Trigonal BaMgPH from first principles

BaMgPH was built from BaMgSbH (P3m1; itself a constructed crystal) by replacing Sb by P.

How was it computed?
r2SCAN: meta-GGA DFT (VASP), gave the structure
HSE06: hybrid DFT (VASP), at the r2SCAN geometry

Computing times, on virtual CPUs of a shared Intel Xeon server
Method | k-points | One run
r2SCAN (VASP) | 8×8×6 | not given
GLLB-SC (GPAW) | 8×8×6 | 41 s on 2 CPUs
mBEEF (VASP) | 8×8×6 | not given
HSE06 (VASP) | 4×4×4 | not given
DD-RSH-CAM (VASP) | 4×4×4 | not given
One run is the wall time to compute the 4-atom cell from scratch, at fixed geometry with those k-points, plus any analysis of its bands, orbitals and charges, which differs between methods. One run of DD-RSH-CAM (VASP) leaves out the run for its permittivity.

The formation energy's elemental references include orthorhombic P. A mobility here is the drift mobility that phonons alone allow, with no impurities, defects or alloy disorder; a Hall mobility can be 0.6 to 2 times that. It is from the Boltzmann equation at the r2SCAN geometry, with bands fitted to a separate HSE06 run and spin–orbit coupling added. The phonons and couplings are PBEsol's, as the program for them takes no meta-GGA. The phonons are adjusted to match the speeds of sound and zone-centre vibrations of r2SCAN (VASP), and PBEsol's permittivity is lowered by a rule tuned to measured ones. In tests with r2SCAN the mobility was 0.7 to 1.2 times the highest measured one for the purest crystals (Si, Ge, GaAs and InP). Across 33 crystals this ratio was typically 1.3, as it was with PBEsol, and between 0.8 and 5 in four cases out of five. A change of under about 10% can be numerical.

What does the calculation predict?
Band gap (eV): r2SCAN gives 2.29, HSE06 gives 2.61
Formation energy (eV/atom): r2SCAN gives −0.963
Volume per atom (Å³): r2SCAN gives 21.28
Electron mobility at 300 K (mean over directions), in cm²/(V s): r2SCAN gives 64.7

In r2SCAN the gap is indirect; the valence edge is mainly P p and H s. GLLB-SC in the program GPAW disagrees on the band gap, giving 3.80 eV. PBEsol in the program Quantum ESPRESSO disagrees on the band gap, giving 1.57 eV.

What is known of its stability?
At 0 K, r2SCAN finds no imaginary vibration at the zone centre.

Where are the atoms?
Trigonal, P3m1 (No. 156), with a = 4.409 Å, c = 5.058 Å
H 1b (1/3, 2/3, 0.080)
Mg 1b (1/3, 2/3, 0.460)
P 1c (2/3, 1/3, 0.534)
Ba 1a (0, 0, 0.990)